Relaxed surfaces of Sc5Sb4Te (Immm)

Miller indices refer to the conventional cell with roughly a = 4.2 Å, b = 5.9 Å, c = 20.8 Å. A slab's termination, or an adsorbate's site, needn't be the most stable one. Unless it was free, the lattice is the bulk crystal's, which may come from another functional.

A (010) slab (16 Sb, 20 Sc and 4 Te atoms), relaxed in r2SCAN+rVV10:
40
Lattice="4.1453 0 0 0 20.7179 0 0 0 23.6807" pbc="T T F"
Sb 2.073 2.055 7.311
Sb 2.073 6.193 7.275
Te 2.073 10.359 7.26
Sb 2.073 14.524 7.275
Sb 2.073 18.663 7.311
Sc 0 0 7.6
Sc 0 4.112 7.626
Sc 0 16.605 7.626
Sc 0 8.164 7.652
Sc 0 12.554 7.652
Sc 2.073 2.153 10.295
Sc 2.073 6.223 10.297
Sc 2.073 10.359 10.268
Sc 2.073 14.495 10.297
Sc 2.073 18.565 10.295
Te 0 0 10.445
Sb 0 4.158 10.455
Sb 0 8.302 10.452
Sb 0 12.416 10.452
Sb 0 16.56 10.455
Sb 2.073 2.057 13.228
Sb 2.073 6.201 13.226
Te 2.073 10.359 13.236
Sb 2.073 14.517 13.226
Sb 2.073 18.661 13.228
Sc 0 0 13.413
Sc 0 4.136 13.384
Sc 0 8.206 13.386
Sc 0 12.511 13.386
Sc 0 16.582 13.384
Sc 2.073 2.195 16.028
Sc 2.073 18.523 16.028
Sc 2.073 6.246 16.054
Sc 2.073 10.359 16.081
Sc 2.073 14.471 16.054
Te 0 0 16.421
Sb 0 4.165 16.406
Sb 0 8.304 16.37
Sb 0 12.414 16.37
Sb 0 16.552 16.406

A (105) slab (16 Sb, 20 Sc and 4 Te atoms), relaxed in r2SCAN+rVV10:
40
Lattice="5.8538 0 0 -2.9269 14.6528 0 0 0 23.8204" pbc="T T F"
Sb 2.927 0.013 7.342
Sb 0 2.914 7.341
Sb 2.927 11.69 7.345
Sb 2.927 5.875 7.364
Te 0 8.771 7.388
Sc 2.927 2.927 7.691
Sc 0 5.765 7.686
Sc 2.927 8.79 7.743
Sc 0 11.801 7.703
Sc 2.927 14.63 7.673
Sc 0 2.867 10.306
Sc 2.927 0.006 10.352
Sc 2.927 5.849 10.366
Sc 0 8.847 10.418
Sc 2.927 11.715 10.363
Sb 2.927 2.936 10.523
Te 0 5.856 10.526
Sb 2.927 8.774 10.536
Sb 0 11.733 10.52
Sb 2.927 14.637 10.503
Sb 2.927 0.009 13.284
Te 0 2.928 13.294
Sb 2.927 5.847 13.297
Sb 0 8.799 13.318
Sb 2.927 11.703 13.301
Sc 2.927 14.589 13.402
Sc 2.927 2.934 13.454
Sc 0 5.916 13.514
Sc 2.927 8.778 13.469
Sc 0 11.721 13.457
Sc 0 3.018 16.135
Sc 2.927 5.857 16.129
Sc 0 8.806 16.147
Sc 2.927 11.635 16.117
Sc 0 14.646 16.077
Te 0 0.012 16.432
Sb 2.927 2.908 16.457
Sb 0 5.87 16.479
Sb 2.927 8.77 16.478
Sb 0 11.746 16.476
